Relaxed structures from a DFT study of C on Si's site next to F on C's site in SiC (P63mc)

They can include metastable forms and reference structures, such as a clean host or a free molecule. Learned potentials proposed many of the starting structures, and made any amorphous part.

A periodic cell (C200FSi199, charge +2, net moment 1 μB), relaxed in r2SCAN:
400
Lattice="15.3894 0 0 -7.6947 13.3276 0 0 0 20.1543" pbc="T T T"
Si 0 0.005 0.002
Si 6.155 0.005 0.002
Si 9.233 0.005 0.001
Si 12.311 0.005 0.001
Si -1.538 2.666 0.003
Si 7.693 2.666 0.003
Si 10.772 2.667 0.003
Si -3.079 5.332 -0.002
Si 9.234 5.332 -0.002
C 0.003 0.009 1.899
C 3.078 0.002 1.891
C 6.152 0.009 1.899
C 9.232 0.008 1.894
C 12.313 0.008 1.894
C -1.532 2.669 1.902
C 1.541 2.664 1.888
C 4.614 2.664 1.888
C 7.687 2.669 1.902
C 10.772 2.669 1.896
C -3.077 5.334 1.892
C -0.004 5.337 1.887
C 3.078 5.34 1.909
C 6.159 5.337 1.887
C 9.233 5.334 1.892
C -4.617 7.999 1.889
C -1.54 8.001 1.887
C 1.532 8.011 1.879
C 4.623 8.011 1.879
C 7.695 8.001 1.887
C -6.155 10.665 1.89
C -3.079 10.665 1.89
C -0.003 10.671 1.889
C 3.078 10.672 1.889
C 6.158 10.671 1.889
Si 0.007 1.782 2.537
Si 3.078 1.773 2.518
Si 6.148 1.782 2.537
Si 9.231 1.783 2.526
Si 12.313 1.783 2.526
Si -1.544 4.445 2.52
Si 1.515 4.429 2.478
Si 4.64 4.429 2.478
Si 7.699 4.445 2.52
Si 10.772 4.446 2.52
Si -3.079 7.112 2.517
Si -0.005 7.118 2.508
Si 6.16 7.118 2.508
Si 9.235 7.112 2.517
Si 3.078 7.154 2.466
Si -4.617 9.776 2.518
Si -1.541 9.78 2.516
Si 1.536 9.793 2.512
Si 4.619 9.793 2.512
Si 7.696 9.78 2.516
Si -6.156 12.44 2.521
Si -3.078 12.44 2.521
Si -0.002 12.449 2.521
Si 6.157 12.449 2.521
Si 3.078 12.451 2.52
C 3.078 1.77 4.416
C 9.224 1.79 4.426
C 12.321 1.79 4.426
C 1.536 4.44 4.42
C 4.62 4.44 4.42
C 10.772 4.449 4.419
C -1.528 4.45 4.422
C 7.684 4.45 4.422
C -3.077 7.111 4.415
C 0.002 7.116 4.411
C 3.078 7.148 4.398
C 6.153 7.116 4.411
C 9.232 7.111 4.415
C -4.617 9.774 4.416
C -1.538 9.778 4.415
C 1.538 9.788 4.413
C 4.617 9.788 4.413
C 7.693 9.778 4.415
C -6.156 12.438 4.418
C -3.079 12.438 4.418
C -0.005 12.453 4.419
C 3.078 12.453 4.419
C 6.16 12.453 4.419
C 0.032 1.797 4.455
C 6.123 1.797 4.455
Si 3.078 5.352 4.594
Si 0.009 0.005 5.047
Si 6.146 0.005 5.047
Si 9.23 0.012 5.043
Si 12.315 0.012 5.043
Si 10.772 2.673 5.044
Si -3.077 5.336 5.037
Si -0.004 5.349 5.028
Si 6.159 5.349 5.028
Si 9.232 5.336 5.037
Si -4.617 7.998 5.037
Si -1.545 8.005 5.034
Si 1.52 8.022 5.023
Si 4.635 8.022 5.023
Si 7.701 8.005 5.034
Si -6.155 10.661 5.039
Si -3.08 10.661 5.039
Si -0.006 10.677 5.035
Si 3.078 10.68 5.037
Si 6.162 10.677 5.035
Si -4.617 13.313 5.043
Si -1.522 2.674 5.052
Si 1.591 2.662 5.094
Si 4.565 2.662 5.094
Si 7.677 2.674 5.052
C 0.01 0.006 6.933
C 6.145 0.006 6.933
C 9.227 0.015 6.932
C 12.317 0.015 6.932
C -1.484 2.677 6.94
C 7.64 2.677 6.94
C 10.772 2.673 6.933
C -3.067 5.328 6.927
C 0.05 5.331 6.92
C 6.105 5.331 6.92
C 9.222 5.328 6.927
C -1.534 7.995 6.926
C 1.542 8.027 6.917
C 4.613 8.027 6.917
C 7.689 7.995 6.926
C 10.772 7.99 6.928
C -3.077 10.653 6.929
C -0.002 10.677 6.926
C 3.078 10.68 6.927
C 6.158 10.677 6.926
C 9.232 10.653 6.929
C -4.617 13.301 6.931
C 1.726 2.697 7.025
C 4.429 2.697 7.025
F 3.078 5.686 7.035
Si 1.561 0.86 7.581
Si 4.594 0.86 7.581
Si 7.681 0.893 7.567
Si 10.772 0.896 7.564
Si 13.864 0.893 7.567
Si 0.079 3.55 7.59
Si 6.076 3.55 7.59
Si 9.215 3.553 7.566
Si 12.33 3.553 7.566
Si -1.543 6.224 7.566
Si 7.698 6.224 7.566
Si 10.772 6.217 7.563
Si 1.399 6.347 7.618
Si 4.756 6.347 7.618
Si -3.081 8.88 7.562
Si -0.021 8.916 7.563
Si 3.078 8.923 7.568
Si 6.176 8.916 7.563
Si 9.236 8.88 7.562
Si -4.617 11.531 7.564
Si -1.548 11.553 7.565
Si 1.535 11.568 7.563
Si 4.62 11.568 7.563
Si 7.703 11.553 7.565
C 3.078 3.086 7.715
C 3.078 3.45 9.245
C 1.54 6.217 9.434
C 4.615 6.217 9.434
C 1.536 0.857 9.462
C 4.619 0.857 9.462
C 7.69 0.885 9.458
C 10.772 0.888 9.456
C 13.854 0.885 9.458
C 0.009 3.55 9.466
C 6.147 3.55 9.466
C 9.229 3.551 9.456
C 12.315 3.551 9.456
C -1.534 6.213 9.453
C 7.689 6.213 9.453
C 10.772 6.213 9.454
C -3.077 8.876 9.455
C 0.002 8.882 9.453
C 3.078 8.889 9.454
C 6.153 8.882 9.453
C 9.232 8.876 9.455
C -4.617 11.535 9.457
C -1.538 11.54 9.457
C 7.693 11.54 9.457
C 1.538 11.552 9.455
C 4.617 11.552 9.455
Si 3.078 5.272 9.989
Si 9.233 0.002 10.083
Si 12.311 0.002 10.083
Si 1.539 2.632 10.058
Si 4.616 2.632 10.058
Si 7.695 2.659 10.083
Si 10.772 2.663 10.081
Si 13.85 2.659 10.083
Si -0.01 5.317 10.09
Si 6.165 5.317 10.09
Si 9.235 5.325 10.082
Si 12.309 5.325 10.082
Si -1.54 7.994 10.084
Si 1.542 8.01 10.089
Si 4.613 8.01 10.088
Si 7.695 7.994 10.083
Si 10.772 7.99 10.082
Si -3.077 10.652 10.084
Si 0.001 10.663 10.084
Si 3.078 10.673 10.084
Si 6.154 10.663 10.084
Si 9.233 10.652 10.084
Si -4.617 13.306 10.091
Si -1.535 13.313 10.086
Si 7.69 13.312 10.086
C 1.549 2.657 11.945
C 4.606 2.657 11.945
C 3.078 5.296 11.897
C -1.537 2.662 11.966
C 7.692 2.662 11.966
C 10.772 2.664 11.967
C -3.077 5.328 11.967
C 0.003 5.328 11.964
C 6.152 5.328 11.964
C 9.232 5.328 11.967
C -1.538 7.992 11.966
C 1.539 7.988 11.961
C 4.616 7.988 11.961
C 7.693 7.992 11.966
C 10.772 7.991 11.967
C -3.077 10.655 11.969
C 0.001 10.657 11.968
C 3.078 10.659 11.967
C 6.154 10.657 11.968
C 9.233 10.655 11.969
C -4.617 13.315 11.972
C -1.538 13.319 11.97
C 1.539 13.325 11.968
C 4.617 13.325 11.968
C 7.694 13.319 11.97
Si 0.001 1.77 12.592
Si 3.078 1.765 12.594
Si 6.154 1.77 12.592
Si 9.234 1.774 12.6
Si 12.311 1.774 12.6
Si -1.541 4.437 12.599
Si 1.541 4.429 12.58
Si 4.614 4.429 12.58
Si 7.696 4.437 12.599
Si 10.772 4.439 12.6
Si -3.079 7.104 12.6
Si -0.002 7.104 12.599
Si 3.078 7.087 12.572
Si 6.157 7.104 12.599
Si 9.234 7.104 12.6
Si -4.617 9.768 12.602
Si -1.539 9.77 12.601
Si 1.54 9.771 12.6
Si 4.615 9.771 12.6
Si 7.694 9.77 12.601
Si -6.157 12.43 12.603
Si -3.077 12.43 12.603
Si 0.002 12.435 12.602
Si 3.078 12.439 12.601
Si 6.153 12.435 12.602
C 0.003 1.775 14.487
C 3.078 1.772 14.488
C 6.153 1.775 14.487
C 9.233 1.776 14.494
C 12.312 1.776 14.494
C -1.538 4.441 14.491
C 1.542 4.438 14.477
C 4.613 4.438 14.477
C 7.693 4.441 14.491
C 10.772 4.441 14.493
C -3.078 7.105 14.493
C 0 7.105 14.489
C 3.078 7.095 14.471
C 6.155 7.105 14.489
C 9.233 7.105 14.493
C -4.617 9.77 14.495
C -1.538 9.77 14.494
C 1.54 9.769 14.491
C 4.615 9.769 14.491
C 7.694 9.77 14.494
C -6.157 12.435 14.495
C -3.078 12.435 14.495
C 0.001 12.436 14.494
C 3.078 12.437 14.494
C 6.154 12.436 14.494
Si 9.233 -0.001 15.118
Si 12.311 -0.001 15.118
Si -1.538 2.663 15.114
Si 1.54 2.662 15.11
Si 4.615 2.662 15.11
Si 7.693 2.663 15.114
Si 10.772 2.664 15.118
Si -3.078 5.329 15.117
Si 0.002 5.327 15.11
Si 3.078 5.324 15.107
Si 6.154 5.327 15.11
Si 9.233 5.329 15.117
Si -1.54 7.994 15.116
Si 1.54 7.991 15.108
Si 4.615 7.991 15.108
Si 7.695 7.994 15.116
Si 10.772 7.994 15.117
Si -3.078 10.659 15.118
Si 0 10.66 15.116
Si 3.078 10.661 15.116
Si 6.155 10.66 15.116
Si 9.233 10.659 15.118
Si -4.617 13.323 15.116
Si -1.539 13.325 15.115
Si 7.695 13.325 15.115
C -0.001 0.001 17.005
C 3.078 0 17.005
C 6.156 0.001 17.005
C 9.233 0.001 17.007
C 12.311 0.001 17.007
C -1.538 2.665 17.005
C 1.539 2.666 17.002
C 4.616 2.666 17.002
C 7.694 2.665 17.005
C 10.772 2.666 17.008
C -3.078 5.329 17.006
C 0.001 5.33 17.001
C 3.078 5.33 16.999
C 6.154 5.33 17.001
C 9.233 5.329 17.006
C -4.617 7.995 17.006
C -1.539 7.996 17.004
C 1.54 7.995 16.999
C 4.615 7.995 16.999
C 7.694 7.996 17.004
C -6.156 10.661 17.007
C -3.078 10.661 17.007
C 0 10.663 17.005
C 3.078 10.663 17.004
C 6.155 10.663 17.005
Si 1.539 0.887 17.632
Si 4.617 0.887 17.632
Si 7.694 0.889 17.636
Si 10.772 0.889 17.637
Si 13.851 0.889 17.636
Si -0.001 3.553 17.631
Si 3.078 3.554 17.629
Si 6.156 3.553 17.631
Si 9.233 3.553 17.636
Si 12.312 3.553 17.636
Si -1.539 6.219 17.631
Si 1.539 6.219 17.627
Si 4.616 6.219 17.627
Si 7.695 6.219 17.631
Si 10.772 6.219 17.635
Si -3.078 8.885 17.634
Si -0.001 8.886 17.629
Si 3.078 8.887 17.628
Si 6.156 8.886 17.629
Si 9.234 8.885 17.634
Si -4.617 11.55 17.635
Si -1.54 11.552 17.635
Si 1.538 11.552 17.634
Si 4.617 11.552 17.634
Si 7.695 11.552 17.635
C 1.539 0.89 19.531
C 4.616 0.89 19.531
C 7.693 0.891 19.535
C 10.772 0.891 19.535
C 13.851 0.891 19.535
C 0 3.556 19.531
C 3.078 3.557 19.533
C 6.155 3.556 19.531
C 9.232 3.554 19.536
C 12.313 3.554 19.536
C -1.539 6.222 19.53
C 1.539 6.223 19.531
C 4.616 6.223 19.531
C 7.695 6.222 19.53
C 10.772 6.22 19.533
C -3.079 8.887 19.531
C -0.002 8.89 19.527
C 3.078 8.89 19.526
C 6.157 8.89 19.527
C 9.234 8.887 19.531
C -4.617 11.553 19.532
C -1.54 11.555 19.534
C 1.538 11.555 19.532
C 4.617 11.555 19.532
C 7.696 11.555 19.534
Si 1.537 2.664 20.144
Si 4.618 2.664 20.144
Si -0.004 5.333 20.142
Si 3.078 5.335 20.137
Si 6.159 5.333 20.142
Si -1.541 8 20.148
Si 1.536 8.006 20.137
Si 4.62 8.006 20.137
Si 7.696 8 20.148
Si 3.078 10.67 20.149
Si 3.078 0 20.152
Si -4.617 7.998 20.152
Si -6.156 10.665 20.152
Si -3.079 10.665 20.152
Si -0.001 10.668 20.15
Si 6.157 10.668 20.15

A periodic cell (C200FSi199, charge +1), relaxed in r2SCAN:
400
Lattice="15.3894 0 0 -7.6947 13.3276 0 0 0 20.1543" pbc="T T T"
Si 9.231 0.002 -0.002
Si 7.693 2.669 0
Si 10.77 2.669 -0.001
Si -3.081 5.338 0.005
Si -0.002 5.335 0.002
Si 3.077 5.335 0.001
Si 6.155 5.336 0.003
Si 9.232 5.334 0
Si -4.62 8.001 0
Si -1.544 7.998 0.006
Si 1.537 7.998 0.003
Si 4.617 7.997 0.002
Si -3.083 10.664 -0.001
Si -0.004 10.663 0
C -0.008 0.013 1.88
C 3.078 0.011 1.883
C 6.152 0.004 1.89
C 9.23 0.003 1.889
C 12.307 0.006 1.885
C -1.545 2.676 1.888
C 1.537 2.675 1.887
C 4.617 2.674 1.889
C 7.693 2.67 1.89
C 10.769 2.671 1.89
C -3.085 5.344 1.9
C -0.004 5.339 1.893
C 3.077 5.338 1.892
C 6.156 5.34 1.898
C 9.231 5.336 1.893
C -1.55 8 1.902
C 1.536 8 1.894
C 4.62 7.999 1.898
C 7.694 7.997 1.884
C 10.764 8.006 1.898
C -3.087 10.666 1.899
C -0.007 10.665 1.892
C 3.073 10.666 1.888
C 6.147 10.668 1.882
C 9.225 10.672 1.89
Si -0.005 1.793 2.511
Si 3.077 1.791 2.514
Si 6.154 1.783 2.519
Si 9.231 1.781 2.519
Si 12.308 1.784 2.516
Si 7.693 4.446 2.522
Si 10.769 4.447 2.522
Si -1.544 4.454 2.522
Si 1.537 4.452 2.52
Si 4.617 4.451 2.521
Si -3.093 7.12 2.542
Si -0.006 7.115 2.527
Si 3.077 7.114 2.525
Si 6.163 7.116 2.535
Si 9.229 7.111 2.523
Si -4.625 9.777 2.515
Si -1.544 9.777 2.525
Si 1.534 9.777 2.519
Si 4.608 9.776 2.515
Si 7.676 9.768 2.49
Si -3.08 12.447 2.517
Si -0.003 12.443 2.519
Si 3.073 12.443 2.516
Si 6.149 12.447 2.507
Si -6.16 12.465 2.486
C -0.005 1.796 4.409
C 3.077 1.79 4.413
C 6.154 1.781 4.416
C 9.232 1.779 4.416
C 12.309 1.783 4.414
C 7.694 4.444 4.418
C 10.769 4.445 4.418
C -1.547 4.459 4.418
C 1.537 4.455 4.418
C 4.621 4.456 4.418
C -0.012 7.119 4.425
C 3.083 7.118 4.423
C 9.23 7.108 4.42
C -1.554 9.78 4.422
C 1.532 9.777 4.415
C 4.61 9.778 4.412
C 7.676 9.774 4.394
C -3.084 12.446 4.417
C -0.004 12.442 4.416
C 3.075 12.442 4.413
C 6.152 12.447 4.408
C -6.164 12.473 4.396
C -3.114 7.134 4.457
C 6.182 7.127 4.451
C -4.65 9.794 4.454
Si 9.187 10.698 4.823
Si -0.017 0.029 5.016
Si 3.084 0.02 5.028
Si 6.157 0.006 5.038
Si 9.231 0.002 5.038
Si 12.303 0.008 5.033
Si -1.547 2.682 5.034
Si 1.538 2.679 5.036
Si 4.621 2.678 5.037
Si 7.694 2.667 5.04
Si 10.769 2.668 5.039
Si -0.005 5.342 5.042
Si 3.08 5.341 5.042
Si 6.164 5.338 5.047
Si 9.232 5.326 5.044
Si 12.299 5.341 5.048
Si 1.536 8.002 5.042
Si 4.629 8.003 5.048
Si -3.082 10.675 5.043
Si -0.005 10.666 5.039
Si 3.07 10.665 5.035
Si 6.135 10.67 5.019
Si -1.558 8.006 5.054
Si 7.738 8.008 5.088
Si 10.719 8.01 5.102
F 8.838 10.811 6.608
C -0.003 0.028 6.91
C 3.086 0.039 6.916
C 6.159 0 6.928
C 12.31 0.001 6.924
C -1.542 2.679 6.925
C 1.54 2.676 6.926
C 4.626 2.685 6.927
C 7.696 2.662 6.93
C 10.774 2.661 6.929
C -0.003 5.34 6.931
C 3.084 5.342 6.93
C 6.169 5.341 6.933
C 9.236 5.312 6.931
C 12.304 5.337 6.934
C -1.582 8.002 6.941
C 1.541 8 6.931
C 4.665 8.004 6.935
C -3.054 10.655 6.927
C 0.008 10.66 6.928
C 3.076 10.659 6.925
C 6.14 10.664 6.913
C 1.54 13.324 6.928
C 7.883 8.04 7.023
C 10.594 8.029 7.032
Si 1.544 0.907 7.559
Si 4.638 0.914 7.562
Si 7.699 0.887 7.56
Si 10.77 0.888 7.559
Si 13.833 0.913 7.557
Si 9.235 3.542 7.562
Si 0 3.565 7.56
Si 3.084 3.565 7.56
Si 6.167 3.562 7.563
Si 12.306 3.558 7.563
Si -1.548 6.222 7.565
Si 1.541 6.224 7.561
Si 4.63 6.223 7.563
Si 7.722 6.207 7.577
Si 10.754 6.202 7.58
Si -3.143 8.886 7.585
Si -0.013 8.885 7.564
Si 3.094 8.884 7.562
Si 6.227 8.887 7.579
Si 1.541 11.547 7.56
Si -1.516 11.551 7.568
Si 4.595 11.552 7.559
Si -4.395 11.68 7.642
Si 7.524 11.655 7.564
C 9.244 8.434 7.718
C 9.243 8.783 9.249
C 1.547 0.886 9.449
C 13.857 0.882 9.449
C 7.709 11.537 9.396
C 4.621 0.889 9.454
C 7.698 0.882 9.455
C 10.777 0.881 9.454
C 6.159 3.547 9.457
C 9.237 3.542 9.457
C 12.316 3.543 9.456
C 0.003 3.552 9.454
C 3.082 3.553 9.454
C -1.538 6.215 9.458
C 1.542 6.218 9.455
C 4.622 6.216 9.456
C 7.696 6.192 9.46
C 10.78 6.189 9.463
C -3.079 8.882 9.467
C 0.001 8.882 9.457
C 3.084 8.882 9.454
C 6.166 8.879 9.459
C -1.53 11.545 9.458
C 1.545 11.546 9.455
C 4.623 11.545 9.45
C -4.589 11.551 9.467
Si 9.249 10.606 9.974
Si 0.011 0.002 10.068
Si 3.086 0.01 10.091
Si -1.534 2.662 10.079
Si 1.543 2.669 10.078
Si 4.62 2.666 10.082
Si 7.697 2.658 10.082
Si 10.776 2.657 10.081
Si -3.071 5.316 10.084
Si 0.003 5.33 10.08
Si 3.081 5.331 10.079
Si 6.156 5.319 10.083
Si 9.237 5.314 10.088
Si -1.535 7.991 10.081
Si 1.542 7.993 10.078
Si 4.62 7.991 10.078
Si 7.703 7.968 10.053
Si 10.777 7.966 10.056
Si -3.054 10.649 10.099
Si 6.155 10.647 10.073
Si 0.009 10.656 10.083
Si 3.081 10.657 10.08
Si -1.534 13.324 10.082
Si 1.542 13.322 10.08
Si 4.619 13.323 10.078
C 7.707 7.99 11.944
C 10.767 7.989 11.947
C 9.237 10.63 11.896
C 7.699 13.314 11.95
C -1.535 2.659 11.966
C 1.542 2.661 11.964
C 4.618 2.661 11.969
C 7.697 2.659 11.969
C 10.776 2.659 11.968
C -3.074 5.323 11.969
C 0.003 5.327 11.967
C 3.081 5.328 11.967
C 6.158 5.324 11.968
C 9.236 5.32 11.972
C -1.537 7.992 11.967
C 1.542 7.994 11.967
C 4.622 7.993 11.964
C -3.071 10.656 11.974
C 0.004 10.658 11.97
C 3.082 10.659 11.966
C 6.164 10.659 11.954
C -4.614 13.323 11.967
C -1.536 13.323 11.968
C 1.542 13.323 11.967
C 4.621 13.323 11.964
Si 0.005 1.77 12.592
Si 3.079 1.775 12.6
Si 6.158 1.773 12.6
Si 9.236 1.772 12.6
Si 12.314 1.772 12.598
Si -1.535 4.438 12.6
Si 1.541 4.44 12.598
Si 4.618 4.439 12.6
Si 7.696 4.435 12.601
Si 10.776 4.435 12.601
Si -3.077 7.102 12.591
Si 0.003 7.104 12.599
Si 3.081 7.105 12.598
Si 6.161 7.103 12.589
Si 9.237 7.099 12.592
Si -4.617 9.762 12.579
Si -1.532 9.767 12.603
Si 1.543 9.769 12.6
Si 4.621 9.769 12.593
Si 7.702 9.763 12.575
Si -6.152 12.417 12.568
Si -3.073 12.435 12.6
Si 0.003 12.435 12.6
Si 3.08 12.435 12.598
Si 6.158 12.434 12.591
C 0.002 1.771 14.487
C 3.079 1.774 14.492
C 6.157 1.774 14.494
C 9.235 1.774 14.494
C 12.313 1.774 14.492
C -1.537 4.44 14.494
C 1.54 4.44 14.493
C 4.617 4.441 14.494
C 7.696 4.439 14.495
C 10.774 4.439 14.495
C -3.079 7.106 14.487
C 0.001 7.106 14.494
C 3.08 7.107 14.492
C 6.16 7.107 14.485
C 9.235 7.104 14.487
C -4.618 9.77 14.478
C -1.536 9.77 14.495
C 1.541 9.771 14.494
C 4.62 9.772 14.487
C 7.699 9.77 14.475
C -6.154 12.427 14.47
C -3.076 12.436 14.492
C 0.001 12.436 14.494
C 3.079 12.437 14.492
C 6.158 12.436 14.485
Si -1.537 2.662 15.114
Si 1.54 2.663 15.114
Si 4.618 2.664 15.117
Si 7.696 2.663 15.118
Si 10.774 2.663 15.117
Si -3.077 5.329 15.115
Si 0.001 5.329 15.117
Si 3.079 5.33 15.117
Si 6.157 5.33 15.114
Si 9.235 5.328 15.115
Si -4.617 7.994 15.11
Si -1.539 7.994 15.116
Si 1.54 7.995 15.118
Si 4.62 7.995 15.112
Si 7.697 7.994 15.109
Si -3.078 10.658 15.111
Si 0.002 10.66 15.118
Si 3.08 10.66 15.115
Si 6.16 10.659 15.107
Si 9.235 10.656 15.106
Si -7.692 13.321 15.105
Si -4.618 13.322 15.108
Si -1.538 13.325 15.117
Si 1.54 13.325 15.117
Si 4.618 13.325 15.113
C 0.001 -0.001 16.997
C 3.076 -0.001 16.999
C 6.155 -0.001 17.006
C 9.233 -0.001 17.006
C 12.312 0 17.002
C -1.539 2.666 17.003
C 1.538 2.666 17.003
C 4.616 2.666 17.005
C 7.694 2.665 17.007
C 10.773 2.666 17.006
C -3.078 5.333 17.006
C -0.001 5.332 17.007
C 3.078 5.332 17.006
C 6.155 5.332 17.004
C 9.234 5.332 17.005
C -4.617 7.997 17.002
C -1.54 7.996 17.006
C 1.538 7.997 17.007
C 4.617 7.996 17.002
C 7.695 7.997 17
C -6.156 10.661 16.998
C -3.08 10.661 17.002
C -0.001 10.661 17.008
C 3.078 10.661 17.004
C 6.157 10.661 16.998
Si 1.538 0.89 17.629
Si 4.616 0.889 17.631
Si 7.694 0.889 17.636
Si 10.772 0.889 17.634
Si 13.85 0.889 17.629
Si -0.001 3.556 17.634
Si 3.077 3.555 17.634
Si 6.156 3.556 17.636
Si 9.233 3.555 17.636
Si 12.311 3.556 17.635
Si -1.54 6.22 17.637
Si 1.538 6.22 17.637
Si 4.617 6.22 17.635
Si 7.694 6.22 17.632
Si 10.772 6.221 17.635
Si -3.079 8.885 17.635
Si -0.002 8.884 17.638
Si 3.078 8.884 17.636
Si 6.155 8.885 17.63
Si 9.233 8.885 17.63
Si -1.541 11.55 17.635
Si -4.618 11.55 17.629
Si 1.538 11.55 17.635
Si 4.616 11.551 17.63
Si 7.694 11.551 17.627
C 1.537 0.893 19.526
C 4.616 0.893 19.528
C 7.692 0.891 19.532
C 10.77 0.892 19.53
C 13.847 0.894 19.526
C -0.002 3.558 19.531
C 3.077 3.558 19.531
C 6.155 3.559 19.533
C 9.232 3.558 19.532
C 12.309 3.56 19.533
C -1.542 6.223 19.535
C 1.537 6.222 19.533
C 4.616 6.222 19.533
C 7.693 6.222 19.529
C 10.77 6.225 19.534
C -3.081 8.888 19.534
C -0.004 8.886 19.536
C 3.077 8.886 19.534
C 6.154 8.887 19.528
C 9.231 8.889 19.529
C -4.62 11.554 19.529
C -1.544 11.552 19.534
C 1.536 11.552 19.532
C 4.613 11.554 19.527
C 7.691 11.555 19.526
Si -0.005 0.007 20.142
Si 3.078 0.007 20.144
Si 12.308 0.004 20.148
Si 1.537 2.671 20.15
Si 7.692 7.997 20.147
Si -6.159 10.666 20.143
Si 6.15 10.666 20.143
Si 6.153 0.003 20.152
Si -1.542 2.672 20.151
Si 4.616 2.671 20.152
Si 3.075 10.664 20.151
